Relaxed surfaces of ScSb3Te6 (R-3m)

Miller indices refer to the conventional cell with roughly a = 8.6 Å, c = 33.0 Å. A slab's termination, or an adsorbate's site, needn't be the most stable one. Unless it was free, the lattice is the bulk crystal's, which may come from another functional.

A (0001) slab with O added as an adsorbate (1 O, 6 Sb, 2 Sc and 12 Te atoms), relaxed in RPBE with the first 12 atoms held:
21
Lattice="8.3174 0 0 -4.1587 7.203 0 0 0 22.4347" pbc="T T F"
Te 0 0 6.031
Te 4.159 0.145 6.235
Te 2.205 3.529 6.235
Te 6.113 3.529 6.235
Sb 0 2.41 7.83
Sb -2.072 5.998 7.83
Sb 2.072 5.998 7.83
Sc 4.159 2.401 8.156
Te 2.079 1.201 9.967
Te 6.238 1.201 9.967
Te 0 4.802 9.967
Te 4.159 4.802 9.967
Sc 0.127 0.006 11.924
Sb 4.161 0.054 12.054
Sb 6.191 3.663 12.053
Sb 2.102 3.811 12.109
O 0.302 1.358 13.163
Te 2.214 6.179 13.725
Te -2.039 5.971 13.811
Te 4.121 2.435 13.868
Te -0.096 3.091 14.047

A (0001) slab with O added as an adsorbate (1 O, 6 Sb, 2 Sc and 12 Te atoms), relaxed in RPBE with the first 12 atoms held:
21
Lattice="8.3174 0 0 -4.1587 7.203 0 0 0 22.4347" pbc="T T F"
Te 0 0 6.031
Te 4.159 0.145 6.235
Te 2.205 3.529 6.235
Te 6.113 3.529 6.235
Sb 0 2.41 7.83
Sb -2.072 5.998 7.83
Sb 2.072 5.998 7.83
Sc 4.159 2.401 8.156
Te 2.079 1.201 9.967
Te 6.238 1.201 9.967
Te 0 4.802 9.967
Te 4.159 4.802 9.967
O 1.123 2.04 11.569
Sc -0.056 0.547 12.13
Sb -2.144 3.778 12.075
Sb 4.152 0.168 12.22
Sb 1.899 4.039 12.583
Te -2.268 6.213 13.716
Te 4.071 2.599 13.931
Te 2.124 6.608 14.08
Te -0.175 2.757 14.186

A (0001) slab with O added as an adsorbate (1 O, 6 Sb, 2 Sc and 12 Te atoms), relaxed in RPBE with the first 12 atoms held:
21
Lattice="8.3174 0 0 -4.1587 7.203 0 0 0 22.4347" pbc="T T F"
Te 0 0 6.031
Te 4.159 0.145 6.235
Te 2.205 3.529 6.235
Te 6.113 3.529 6.235
Sb 0 2.41 7.83
Sb -2.072 5.998 7.83
Sb 2.072 5.998 7.83
Sc 4.159 2.401 8.156
Te 2.079 1.201 9.967
Te 6.238 1.201 9.967
Te 0 4.802 9.967
Te 4.159 4.802 9.967
Sc -0.005 0.037 11.75
Sb -2.081 3.606 12.066
Sb 2.094 3.589 12.069
Sb -0.001 7.187 12.291
Te 0.003 2.273 13.688
Te -2.259 6.022 13.68
Te 2.243 6.008 13.676
O 4.2 1.039 14.116
Te 4.17 3.005 14.197

A (0001) slab (6 Sb, 2 Sc and 12 Te atoms), relaxed in RPBE with the first 12 atoms held:
20
Lattice="8.3174 0 0 -4.1587 7.203 0 0 0 22.4347" pbc="T T F"
Te 0 0 6.031
Te 4.159 0.145 6.235
Te 2.205 3.529 6.235
Te 6.113 3.529 6.235
Sb 0 2.41 7.83
Sb -2.072 5.998 7.83
Sb 2.072 5.998 7.83
Sc 4.159 2.401 8.156
Te 2.079 1.201 9.967
Te 6.238 1.201 9.967
Te 0 4.802 9.967
Te 4.159 4.802 9.967
Sc -4.157 7.202 11.795
Sb -2.07 3.602 12.085
Sb 2.078 3.6 12.091
Sb 0.001 7.191 12.089
Te 0.002 2.26 13.691
Te -2.192 6.063 13.69
Te 2.199 6.067 13.693
Te 4.16 2.399 13.868

A (0001) slab with CO added as an adsorbate (1 C, 1 O, 6 Sb, 2 Sc and 12 Te atoms), relaxed in RPBE with the first 12 atoms held:
22
Lattice="8.3174 0 0 -4.1587 7.203 0 0 0 22.4347" pbc="T T F"
Te 0 0 6.031
Te 4.159 0.145 6.235
Te 2.205 3.529 6.235
Te 6.113 3.529 6.235
Sb 0 2.41 7.83
Sb -2.072 5.998 7.83
Sb 2.072 5.998 7.83
Sc 4.159 2.401 8.156
Te 2.079 1.201 9.967
Te 6.238 1.201 9.967
Te 0 4.802 9.967
Te 4.159 4.802 9.967
Sc 0 0.001 11.798
Sb -2.073 3.605 12.088
Sb 2.073 3.605 12.088
Sb 0 7.197 12.089
Te 0 2.267 13.694
Te -2.196 6.07 13.693
Te 2.196 6.07 13.693
Te 4.159 2.401 13.87
C 4.121 6.512 18.165
O -0.022 0.442 18.282

A (0001) slab with N added as an adsorbate (1 N, 6 Sb, 2 Sc and 12 Te atoms), relaxed in RPBE with the first 12 atoms held:
21
Lattice="8.3174 0 0 -4.1587 7.203 0 0 0 22.4347" pbc="T T F"
Te 0 0 6.031
Te 4.159 0.145 6.235
Te 2.205 3.529 6.235
Te 6.113 3.529 6.235
Sb 0 2.41 7.83
Sb -2.072 5.998 7.83
Sb 2.072 5.998 7.83
Sc 4.159 2.401 8.156
Te 2.079 1.201 9.967
Te 6.238 1.201 9.967
Te 0 4.802 9.967
Te 4.159 4.802 9.967
Sb 0.115 7.184 11.945
Sc 3.92 7.064 12
Sb -2.052 3.61 12.077
Sb 2.116 3.419 12.278
N 2.06 6.772 12.679
Te -2.067 6.046 13.682
Te -0.043 2.225 13.775
Te 4.233 2.249 13.873
Te 2.486 5.548 14.267

A (0001) slab with N added as an adsorbate (1 N, 6 Sb, 2 Sc and 12 Te atoms), relaxed in RPBE with the first 12 atoms held:
21
Lattice="8.3174 0 0 -4.1587 7.203 0 0 0 22.4347" pbc="T T F"
Te 0 0 6.031
Te 4.159 0.145 6.235
Te 2.205 3.529 6.235
Te 6.113 3.529 6.235
Sb 0 2.41 7.83
Sb -2.072 5.998 7.83
Sb 2.072 5.998 7.83
Sc 4.159 2.401 8.156
Te 2.079 1.201 9.967
Te 6.238 1.201 9.967
Te 0 4.802 9.967
Te 4.159 4.802 9.967
Sc 4.144 7.195 11.808
Sb 6.228 3.596 12.02
Sb 2.084 3.644 12.099
Sb 0.04 7.186 12.099
N 0.932 0.537 13.405
Te 2.167 6.053 13.73
Te 4.206 2.428 13.853
Te 0.107 2.434 13.957
Te -1.996 6.076 13.957

A (0001) slab with N added as an adsorbate (1 N, 6 Sb, 2 Sc and 12 Te atoms), relaxed in RPBE with the first 12 atoms held:
21
Lattice="8.3174 0 0 -4.1587 7.203 0 0 0 22.4347" pbc="T T F"
Te 0 0 6.031
Te 4.159 0.145 6.235
Te 2.205 3.529 6.235
Te 6.113 3.529 6.235
Sb 0 2.41 7.83
Sb -2.072 5.998 7.83
Sb 2.072 5.998 7.83
Sc 4.159 2.401 8.156
Te 2.079 1.201 9.967
Te 6.238 1.201 9.967
Te 0 4.802 9.967
Te 4.159 4.802 9.967
N 2.252 1.252 11.998
Sb -1.98 3.644 11.951
Sc 0.4 0.203 12.143
Sb 4.228 0.11 12.669
Sb 2.242 3.569 12.666
Te -0.078 2.469 13.99
Te -2.047 5.872 14.009
Te 2.57 6.251 14.025
Te 4.387 2.504 14.281

A (0001) slab (12 Sb, 4 Sc and 24 Te atoms), relaxed in r2SCAN+rVV10:
40
Lattice="8.3174 0 0 -4.1587 7.203 0 0 0 32.3034" pbc="T T F"
Te 0 0 7.027
Te 4.159 0.136 7.219
Te 2.197 3.533 7.219
Te 6.12 3.533 7.219
Sb 0 2.414 8.773
Sb -2.068 5.996 8.773
Sb 2.068 5.996 8.773
Sc 4.159 2.401 9.081
Te 0 4.802 10.844
Te 2.079 1.2 10.851
Te 6.238 1.2 10.851
Te 4.159 4.802 10.851
Sc 0 0 12.626
Sb -2.074 3.605 12.917
Sb 2.074 3.605 12.917
Sb 0 7.196 12.917
Te 0 2.267 14.482
Te -2.196 6.07 14.482
Te 2.196 6.07 14.482
Te 4.159 2.401 14.669
Te 0 4.802 17.634
Te 1.963 1.133 17.821
Te 6.354 1.133 17.821
Te 4.159 4.936 17.821
Sb 4.159 0.007 19.386
Sb 2.085 3.598 19.386
Sb 6.232 3.598 19.386
Sc 0 0 19.677
Te 0 2.401 21.453
Te 4.159 2.401 21.459
Te -2.08 6.003 21.453
Te 2.08 6.003 21.453
Sc 0 4.802 23.223
Sb 2.091 1.207 23.53
Sb 6.227 1.207 23.53
Sb 4.159 4.789 23.53
Te -1.961 3.67 25.084
Te 1.961 3.67 25.084
Te 0 7.067 25.084
Te 0 0 25.276

A (0001) slab (18 Sb, 6 Sc and 36 Te atoms), relaxed in r2SCAN+rVV10 with the first 20 atoms held:
60
Lattice="8.3174 0 0 -4.1587 7.203 0 0 0 42.2848" pbc="T T F"
Te 0 4.802 17.431
Te 1.963 1.134 17.613
Te 6.354 1.134 17.613
Te 4.159 4.936 17.613
Sb 4.159 0.006 19.138
Sb 2.085 3.598 19.138
Sb 6.233 3.598 19.138
Sc 0 0 19.418
Te 0 2.401 21.142
Te 4.159 2.401 21.142
Te -2.079 6.003 21.142
Te 2.079 6.003 21.142
Sc 0 4.802 22.867
Sb 2.085 1.204 23.147
Sb 6.233 1.204 23.147
Sb 4.159 4.796 23.147
Te -1.963 3.668 24.672
Te 1.963 3.668 24.672
Te 0 7.069 24.672
Te 0 0 24.853
Te 0 0 6.825
Te 4.159 0.137 7.019
Te 2.198 3.533 7.019
Te 6.119 3.533 7.019
Sb 0 2.414 8.572
Sb -2.068 5.996 8.572
Sb 2.068 5.996 8.572
Sc 4.159 2.401 8.881
Te 2.078 1.2 10.65
Te 6.239 1.2 10.65
Te 0 4.802 10.641
Te 4.159 4.803 10.65
Sc 0 0 12.427
Sb -2.073 3.605 12.715
Sb 2.073 3.605 12.715
Sb 0 7.196 12.715
Te 0 2.267 14.28
Te -2.195 6.069 14.28
Te 2.195 6.069 14.28
Te 4.159 2.401 14.465
Te 4.159 2.401 27.82
Te 0 2.535 28.004
Te -1.964 5.936 28.004
Te 1.964 5.936 28.004
Sb 2.073 1.197 29.57
Sb 6.244 1.197 29.57
Sb 4.159 4.809 29.57
Sc 0 4.802 29.858
Te 0 0 31.644
Te -2.078 3.602 31.635
Te 2.078 3.602 31.635
Te 0 7.202 31.635
Sc 4.159 2.401 33.404
Sb 0 2.388 33.713
Sb -2.09 6.009 33.713
Sb 2.09 6.009 33.713
Te 2.198 1.269 35.266
Te 6.119 1.269 35.266
Te 4.159 4.665 35.266
Te 0 4.802 35.46

A (0001) slab with C added as an adsorbate (1 C, 6 Sb, 2 Sc and 12 Te atoms), relaxed in RPBE with the first 12 atoms held:
21
Lattice="8.3174 0 0 -4.1587 7.203 0 0 0 22.4347" pbc="T T F"
Te 0 0 6.031
Te 4.159 0.145 6.235
Te 2.205 3.529 6.235
Te 6.113 3.529 6.235
Sb 0 2.41 7.83
Sb -2.072 5.998 7.83
Sb 2.072 5.998 7.83
Sc 4.159 2.401 8.156
Te 2.079 1.201 9.967
Te 6.238 1.201 9.967
Te 0 4.802 9.967
Te 4.159 4.802 9.967
Sc 0.002 0.004 11.726
Sb -2.067 3.603 12.078
Sb 2.074 3.602 12.083
Sb 0.001 7.193 12.1
C 0.003 0.001 13.836
Te 0.004 2.259 13.911
Te 4.166 2.4 13.865
Te -2.205 6.071 13.914
Te 2.21 6.072 13.914

A (0001) slab with C added as an adsorbate (1 C, 6 Sb, 2 Sc and 12 Te atoms, net moment 0.4 μB), relaxed in RPBE with the first 12 atoms held:
21
Lattice="8.3174 0 0 -4.1587 7.203 0 0 0 22.4347" pbc="T T F"
Te 0 0 6.031
Te 4.159 0.145 6.235
Te 2.205 3.529 6.235
Te 6.113 3.529 6.235
Sb 0 2.41 7.83
Sb -2.072 5.998 7.83
Sb 2.072 5.998 7.83
Sc 4.159 2.401 8.156
Te 2.079 1.201 9.967
Te 6.238 1.201 9.967
Te 0 4.802 9.967
Te 4.159 4.802 9.967
Sc 0.002 0.087 11.672
Sb -2.036 3.587 12.116
Sb 2.055 3.595 12.131
Sb -0.009 7.199 12.08
C 4.191 6.313 13.46
Te 0.009 2.306 13.74
Te 4.161 2.327 13.857
Te -2.199 5.812 14.109
Te 2.256 5.836 14.1

A (0001) slab with C added as an adsorbate (1 C, 6 Sb, 2 Sc and 12 Te atoms), relaxed in RPBE with the first 12 atoms held:
21
Lattice="8.3174 0 0 -4.1587 7.203 0 0 0 22.4347" pbc="T T F"
Te 0 0 6.031
Te 4.159 0.145 6.235
Te 2.205 3.529 6.235
Te 6.113 3.529 6.235
Sb 0 2.41 7.83
Sb -2.072 5.998 7.83
Sb 2.072 5.998 7.83
Sc 4.159 2.401 8.156
Te 2.079 1.201 9.967
Te 6.238 1.201 9.967
Te 0 4.802 9.967
Te 4.159 4.802 9.967
Sb -1.978 3.653 11.931
C 2.248 1.286 12.036
Sc 0.294 0.16 12.081
Sb 4.154 0.171 12.71
Sb 2.244 3.486 12.736
Te -0.123 2.442 13.998
Te -2.094 5.863 13.995
Te 2.598 6.292 14.006
Te 4.419 2.525 14.369

A (0001) slab with C added as an adsorbate (1 C, 6 Sb, 2 Sc and 12 Te atoms), relaxed in RPBE with the first 12 atoms held:
21
Lattice="8.3174 0 0 -4.1587 7.203 0 0 0 22.4347" pbc="T T F"
Te 0 0 6.031
Te 4.159 0.145 6.235
Te 2.205 3.529 6.235
Te 6.113 3.529 6.235
Sb 0 2.41 7.83
Sb -2.072 5.998 7.83
Sb 2.072 5.998 7.83
Sc 4.159 2.401 8.156
Te 2.079 1.201 9.967
Te 6.238 1.201 9.967
Te 0 4.802 9.967
Te 4.159 4.802 9.967
Sb 0.083 7.17 11.809
Sb -2.019 3.621 12.036
Sc -3.831 6.952 12.193
Sb 2.165 3.676 12.263
C -2.963 5.194 13.263
Te 0.02 2.354 13.743
Te 2.068 6.221 13.702
Te 4.373 3.497 14.29
Te -1.843 6.679 14.35

A (0001) slab with C added as an adsorbate (1 C, 6 Sb, 2 Sc and 12 Te atoms, net moment 0.5 μB), relaxed in RPBE with the first 12 atoms held:
21
Lattice="8.3174 0 0 -4.1587 7.203 0 0 0 22.4347" pbc="T T F"
Te 0 0 6.031
Te 4.159 0.145 6.235
Te 2.205 3.529 6.235
Te 6.113 3.529 6.235
Sb 0 2.41 7.83
Sb -2.072 5.998 7.83
Sb 2.072 5.998 7.83
Sc 4.159 2.401 8.156
Te 2.079 1.201 9.967
Te 6.238 1.201 9.967
Te 0 4.802 9.967
Te 4.159 4.802 9.967
Sb 1.911 3.69 11.846
Sc -4.126 7.173 11.841
Sb 4.232 0.242 12.278
Sb 6.079 3.429 12.269
C 4.635 2.135 13.318
Te 0.053 2.271 13.704
Te 2.204 6.004 13.702
Te -2.216 6.081 13.758
Te 3.439 2.833 14.819

A (0001) slab with H added as an adsorbate (1 H, 6 Sb, 2 Sc and 12 Te atoms), relaxed in RPBE with the first 12 atoms held:
21
Lattice="8.3174 0 0 -4.1587 7.203 0 0 0 22.4347" pbc="T T F"
Te 0 0 6.031
Te 4.159 0.145 6.235
Te 2.205 3.529 6.235
Te 6.113 3.529 6.235
Sb 0 2.41 7.83
Sb -2.072 5.998 7.83
Sb 2.072 5.998 7.83
Sc 4.159 2.401 8.156
Te 2.079 1.201 9.967
Te 6.238 1.201 9.967
Te 0 4.802 9.967
Te 4.159 4.802 9.967
Sc 0.069 0.06 11.909
Sb -2.08 3.605 12.02
Sb 2.128 3.641 12.048
Sb 4.212 0.022 12.057
H 1.107 0.653 13.555
Te -2.12 6.011 13.747
Te 2.222 6.084 13.702
Te -0.02 2.39 13.753
Te 4.174 2.404 13.851

A (0001) slab with H added as an adsorbate (1 H, 6 Sb, 2 Sc and 12 Te atoms, net moment 1 μB), relaxed in RPBE with the first 12 atoms held:
21
Lattice="8.3174 0 0 -4.1587 7.203 0 0 0 22.4347" pbc="T T F"
Te 0 0 6.031
Te 4.159 0.145 6.235
Te 2.205 3.529 6.235
Te 6.113 3.529 6.235
Sb 0 2.41 7.83
Sb -2.072 5.998 7.83
Sb 2.072 5.998 7.83
Sc 4.159 2.401 8.156
Te 2.079 1.201 9.967
Te 6.238 1.201 9.967
Te 0 4.802 9.967
Te 4.159 4.802 9.967
Sc 4.148 7.198 11.794
Sb -2.045 3.62 11.982
Sb 4.134 0 12.146
Sb 2.071 3.584 12.149
Te -0.067 2.269 13.664
Te -2.23 6.007 13.664
Te 2.191 6.071 13.714
Te 3.96 2.286 14.192
H 2.698 1.581 15.115

A (0001) slab with H added as an adsorbate (1 H, 6 Sb, 2 Sc and 12 Te atoms), relaxed in RPBE with the first 12 atoms held:
21
Lattice="8.3174 0 0 -4.1587 7.203 0 0 0 22.4347" pbc="T T F"
Te 0 0 6.031
Te 4.159 0.145 6.235
Te 2.205 3.529 6.235
Te 6.113 3.529 6.235
Sb 0 2.41 7.83
Sb -2.072 5.998 7.83
Sb 2.072 5.998 7.83
Sc 4.159 2.401 8.156
Te 2.079 1.201 9.967
Te 6.238 1.201 9.967
Te 0 4.802 9.967
Te 4.159 4.802 9.967
Sc -4.129 7.199 11.822
Sb 6.248 3.502 12.006
Sb 2.08 3.598 12.069
Sb 0.007 7.177 12.135
Te -0.001 2.285 13.677
Te 2.224 6.066 13.697
Te 4.186 2.417 13.849
Te -2.171 6.174 13.909
H 2.098 0.481 14.751

A (0001) slab with O added as an adsorbate (1 O, 6 Sb, 2 Sc and 12 Te atoms), relaxed in RPBE with the first 12 atoms held:
21
Lattice="8.4855 0 0 -4.2428 7.3487 0 0 0 22.4403" pbc="T T F"
Te 0 0 6.109
Te 4.243 0.142 6.307
Te 2.244 3.603 6.307
Te 6.241 3.603 6.307
Sb 0 2.461 7.87
Sb -2.111 6.118 7.87
Sb 2.111 6.118 7.87
Sc 4.243 2.45 8.177
Te 2.121 1.225 9.97
Te 6.364 1.225 9.97
Te 0 4.899 9.97
Te 4.243 4.899 9.97
Sc 0.003 0.022 11.902
Sb 4.243 0.06 12.002
Sb -2.155 3.827 12.062
Sb 2.154 3.833 12.055
O 0.009 1.384 13.139
Te -2.169 6.202 13.686
Te 2.174 6.205 13.682
Te 4.241 2.487 13.798
Te -0.005 3.155 14

A (0001) slab with O added as an adsorbate (1 O, 6 Sb, 2 Sc and 12 Te atoms), relaxed in RPBE with the first 12 atoms held:
21
Lattice="8.4855 0 0 -4.2428 7.3487 0 0 0 22.4403" pbc="T T F"
Te 0 0 6.109
Te 4.243 0.142 6.307
Te 2.244 3.603 6.307
Te 6.241 3.603 6.307
Sb 0 2.461 7.87
Sb -2.111 6.118 7.87
Sb 2.111 6.118 7.87
Sc 4.243 2.45 8.177
Te 2.121 1.225 9.97
Te 6.364 1.225 9.97
Te 0 4.899 9.97
Te 4.243 4.899 9.97
Sc -4.205 7.317 11.735
Sb -2.097 3.671 12.027
Sb 0.005 7.346 12.028
Sb 2.076 3.697 12.24
Te -0.08 2.284 13.622
Te -2.223 6.189 13.623
Te 2.205 6.266 13.618
O 3.074 3.158 14.001
Te 4.767 2.155 14.096

A (0001) slab (6 Sb, 2 Sc and 12 Te atoms), relaxed in RPBE with the first 12 atoms held:
20
Lattice="8.4855 0 0 -4.2428 7.3487 0 0 0 22.4403" pbc="T T F"
Te 0 0 6.109
Te 4.243 0.142 6.307
Te 2.244 3.603 6.307
Te 6.241 3.603 6.307
Sb 0 2.461 7.87
Sb -2.111 6.118 7.87
Sb 2.111 6.118 7.87
Sc 4.243 2.45 8.177
Te 2.121 1.225 9.97
Te 6.364 1.225 9.97
Te 0 4.899 9.97
Te 4.243 4.899 9.97
Sc 0 0.004 11.787
Sb -2.113 3.682 12.051
Sb 2.113 3.681 12.051
Sb 0 7.341 12.063
Te 0 2.329 13.626
Te -2.237 6.189 13.631
Te 2.237 6.189 13.63
Te 4.243 2.447 13.791

A (0001) slab with CO added as an adsorbate (1 C, 1 O, 6 Sb, 2 Sc and 12 Te atoms), relaxed in RPBE with the first 12 atoms held:
22
Lattice="8.4855 0 0 -4.2428 7.3487 0 0 0 22.4403" pbc="T T F"
Te 0 0 6.109
Te 4.243 0.142 6.307
Te 2.244 3.603 6.307
Te 6.241 3.603 6.307
Sb 0 2.461 7.87
Sb -2.111 6.118 7.87
Sb 2.111 6.118 7.87
Sc 4.243 2.45 8.177
Te 2.121 1.225 9.97
Te 6.364 1.225 9.97
Te 0 4.899 9.97
Te 4.243 4.899 9.97
Sc 0 0 11.787
Sb -2.112 3.678 12.055
Sb 2.112 3.678 12.055
Sb 0 7.339 12.055
Te 0 2.319 13.631
Te -2.233 6.188 13.629
Te 2.233 6.189 13.629
Te 4.242 2.449 13.796
O -0.038 0.081 18.069
C 4.09 6.296 18.057

A (0001) slab with N added as an adsorbate (1 N, 6 Sb, 2 Sc and 12 Te atoms, net moment 0.5 μB), relaxed in RPBE with the first 12 atoms held:
21
Lattice="8.4855 0 0 -4.2428 7.3487 0 0 0 22.4403" pbc="T T F"
Te 0 0 6.109
Te 4.243 0.142 6.307
Te 2.244 3.603 6.307
Te 6.241 3.603 6.307
Sb 0 2.461 7.87
Sb -2.111 6.118 7.87
Sb 2.111 6.118 7.87
Sc 4.243 2.45 8.177
Te 2.121 1.225 9.97
Te 6.364 1.225 9.97
Te 0 4.899 9.97
Te 4.243 4.899 9.97
Sc -4.23 7.341 11.906
Sb -1.969 3.564 12.038
Sb 2.201 3.627 12.023
Sb 0.169 7.264 12.05
N -3.11 6.704 13.285
Te 0.075 2.375 13.716
Te 2.227 6.093 13.715
Te 4.311 2.41 13.782
Te -1.573 5.811 14.075

A (0001) slab with N added as an adsorbate (1 N, 6 Sb, 2 Sc and 12 Te atoms), relaxed in RPBE with the first 12 atoms held:
21
Lattice="8.4855 0 0 -4.2428 7.3487 0 0 0 22.4403" pbc="T T F"
Te 0 0 6.109
Te 4.243 0.142 6.307
Te 2.244 3.603 6.307
Te 6.241 3.603 6.307
Sb 0 2.461 7.87
Sb -2.111 6.118 7.87
Sb 2.111 6.118 7.87
Sc 4.243 2.45 8.177
Te 2.121 1.225 9.97
Te 6.364 1.225 9.97
Te 0 4.899 9.97
Te 4.243 4.899 9.97
Sc 4.185 7.313 11.787
Sb 6.347 3.668 11.99
Sb 2.114 3.699 12.058
Sb 0.028 7.325 12.059
N 0.877 0.486 13.396
Te 2.16 6.14 13.671
Te 4.286 2.471 13.782
Te 0.133 2.432 13.881
Te -2.048 6.232 13.893

A (0001) slab with N added as an adsorbate (1 N, 6 Sb, 2 Sc and 12 Te atoms), relaxed in RPBE with the first 12 atoms held:
21
Lattice="8.4855 0 0 -4.2428 7.3487 0 0 0 22.4403" pbc="T T F"
Te 0 0 6.109
Te 4.243 0.142 6.307
Te 2.244 3.603 6.307
Te 6.241 3.603 6.307
Sb 0 2.461 7.87
Sb -2.111 6.118 7.87
Sb 2.111 6.118 7.87
Sc 4.243 2.45 8.177
Te 2.121 1.225 9.97
Te 6.364 1.225 9.97
Te 0 4.899 9.97
Te 4.243 4.899 9.97
N -2.058 7.317 11.6
Sb 6.319 3.468 11.939
Sc -4.054 7.262 11.921
Sb 2.069 3.709 12.016
Sb -0.633 6.927 13.049
Te -0.023 2.396 13.632
Te 2.333 6.115 13.711
Te 4.158 2.311 13.793
Te -3.043 5.768 14.25

A (0001) slab with N added as an adsorbate (1 N, 6 Sb, 2 Sc and 12 Te atoms), relaxed in RPBE with the first 12 atoms held:
21
Lattice="8.4855 0 0 -4.2428 7.3487 0 0 0 22.4403" pbc="T T F"
Te 0 0 6.109
Te 4.243 0.142 6.307
Te 2.244 3.603 6.307
Te 6.241 3.603 6.307
Sb 0 2.461 7.87
Sb -2.111 6.118 7.87
Sb 2.111 6.118 7.87
Sc 4.243 2.45 8.177
Te 2.121 1.225 9.97
Te 6.364 1.225 9.97
Te 0 4.899 9.97
Te 4.243 4.899 9.97
Sb -2.014 3.735 11.91
N 2.252 1.298 12.007
Sc 0.409 0.233 12.148
Sb 4.284 0.148 12.646
Sb 2.267 3.632 12.642
Te -0.095 2.538 13.941
Te -2.085 5.995 13.942
Te 2.573 6.384 13.936
Te 4.448 2.571 14.232

A (0001) slab with N added as an adsorbate (1 N, 6 Sb, 2 Sc and 12 Te atoms, net moment 0.5 μB), relaxed in RPBE with the first 12 atoms held:
21
Lattice="8.4855 0 0 -4.2428 7.3487 0 0 0 22.4403" pbc="T T F"
Te 0 0 6.109
Te 4.243 0.142 6.307
Te 2.244 3.603 6.307
Te 6.241 3.603 6.307
Sb 0 2.461 7.87
Sb -2.111 6.118 7.87
Sb 2.111 6.118 7.87
Sc 4.243 2.45 8.177
Te 2.121 1.225 9.97
Te 6.364 1.225 9.97
Te 0 4.899 9.97
Te 4.243 4.899 9.97
Sc -4.194 7.321 11.77
Sb -2.045 3.663 11.967
Sb 0.053 7.301 11.983
Sb 2.196 3.638 12.388
Te -0.089 2.285 13.649
Te -2.188 6.163 13.595
Te 2.228 6.282 13.655
Te 4.809 2.118 14.189
N 3.114 3.126 14.152

A (0001) slab (6 Sb, 2 Sc and 12 Te atoms), relaxed in r2SCAN+rVV10:
20
Lattice="8.4855 0 0 -4.2428 7.3487 0 0 0 22.3812" pbc="T T F"
Te 0 0 7.447
Te 4.243 0.129 7.632
Te 2.233 3.61 7.632
Te 6.252 3.61 7.632
Sb 0 2.464 9.157
Sb -2.109 6.117 9.157
Sb 2.109 6.117 9.157
Sc 4.243 2.45 9.436
Te 2.121 1.225 11.191
Te 6.364 1.225 11.191
Te 0 4.899 11.191
Te 4.243 4.899 11.191
Sc 0 0 12.945
Sb -2.109 3.682 13.225
Sb 2.109 3.682 13.225
Sb 0 7.334 13.225
Te 0 2.32 14.75
Te -2.233 6.189 14.75
Te 2.233 6.189 14.75
Te 4.243 2.45 14.934

A (0001) slab (12 Sb, 4 Sc and 24 Te atoms), relaxed in r2SCAN+rVV10 with the first 24 atoms held:
40
Lattice="8.4855 0 0 -4.2428 7.3487 0 0 0 32.7677" pbc="T T F"
Te 2.121 1.225 11.191
Te 6.364 1.225 11.191
Te 0 4.899 11.191
Te 4.243 4.899 11.191
Sc 0 0 12.948
Sb -2.113 3.679 13.223
Sb 2.113 3.679 13.223
Sb 0 7.339 13.223
Te 0 2.315 14.752
Te -2.238 6.191 14.752
Te 2.238 6.191 14.752
Te 4.243 2.45 14.931
Te 0 4.899 17.836
Te 2.004 1.157 18.016
Te 6.481 1.157 18.016
Te 4.243 5.034 18.016
Sb 4.243 0.01 19.545
Sb 2.13 3.669 19.545
Sb 6.356 3.669 19.545
Sc 0 0 19.82
Te 0 2.45 21.577
Te 4.243 2.45 21.577
Te -2.121 6.124 21.577
Te 2.121 6.124 21.577
Te 0 0 7.447
Te 4.243 0.129 7.632
Te 2.233 3.61 7.632
Te 6.252 3.61 7.632
Sb 0 2.464 9.157
Sb -2.109 6.117 9.157
Sb 2.109 6.117 9.157
Sc 4.243 2.45 9.436
Sc 0 4.899 23.332
Sb 2.134 1.232 23.611
Sb 6.352 1.232 23.611
Sb 4.243 4.885 23.611
Te -2.009 3.739 25.136
Te 2.009 3.739 25.136
Te 0 7.219 25.136
Te 0 0 25.32

A (0001) slab with C added as an adsorbate (1 C, 6 Sb, 2 Sc and 12 Te atoms), relaxed in RPBE with the first 12 atoms held:
21
Lattice="8.4855 0 0 -4.2428 7.3487 0 0 0 22.4403" pbc="T T F"
Te 0 0 6.109
Te 4.243 0.142 6.307
Te 2.244 3.603 6.307
Te 6.241 3.603 6.307
Sb 0 2.461 7.87
Sb -2.111 6.118 7.87
Sb 2.111 6.118 7.87
Sc 4.243 2.45 8.177
Te 2.121 1.225 9.97
Te 6.364 1.225 9.97
Te 0 4.899 9.97
Te 4.243 4.899 9.97
Sb -0.095 7.286 11.752
Sb 2.059 3.703 12.021
Sb 6.278 3.769 12.249
Sc 3.901 7.089 12.172
C 2.987 5.326 13.2
Te -2.116 6.338 13.636
Te -0.03 2.413 13.689
Te 4.004 3.642 14.24
Te 1.86 6.821 14.269

A (0001) slab with C added as an adsorbate (1 C, 6 Sb, 2 Sc and 12 Te atoms), relaxed in RPBE with the first 12 atoms held:
21
Lattice="8.4855 0 0 -4.2428 7.3487 0 0 0 22.4403" pbc="T T F"
Te 0 0 6.109
Te 4.243 0.142 6.307
Te 2.244 3.603 6.307
Te 6.241 3.603 6.307
Sb 0 2.461 7.87
Sb -2.111 6.118 7.87
Sb 2.111 6.118 7.87
Sc 4.243 2.45 8.177
Te 2.121 1.225 9.97
Te 6.364 1.225 9.97
Te 0 4.899 9.97
Te 4.243 4.899 9.97
Sc -4.242 7.347 11.686
Sb -2.121 3.685 12.039
Sb -0.006 7.337 12.048
Sb 2.113 3.675 12.076
C 0.008 0.008 13.788
Te -0.001 2.283 13.844
Te 4.245 2.45 13.79
Te -2.265 6.208 13.836
Te 2.267 6.211 13.834

A (0001) slab with C added as an adsorbate (1 C, 6 Sb, 2 Sc and 12 Te atoms, net moment 0.5 μB), relaxed in RPBE with the first 12 atoms held:
21
Lattice="8.4855 0 0 -4.2428 7.3487 0 0 0 22.4403" pbc="T T F"
Te 0 0 6.109
Te 4.243 0.142 6.307
Te 2.244 3.603 6.307
Te 6.241 3.603 6.307
Sb 0 2.461 7.87
Sb -2.111 6.118 7.87
Sb 2.111 6.118 7.87
Sc 4.243 2.45 8.177
Te 2.121 1.225 9.97
Te 6.364 1.225 9.97
Te 0 4.899 9.97
Te 4.243 4.899 9.97
Sb -1.999 3.748 11.87
C 2.317 1.336 12.043
Sc 0.35 0.202 12.092
Sb 4.222 0.235 12.749
Sb 2.314 3.536 12.751
Te -0.127 2.513 13.935
Te -2.127 5.987 13.937
Te 2.645 6.426 13.928
Te 4.489 2.592 14.382
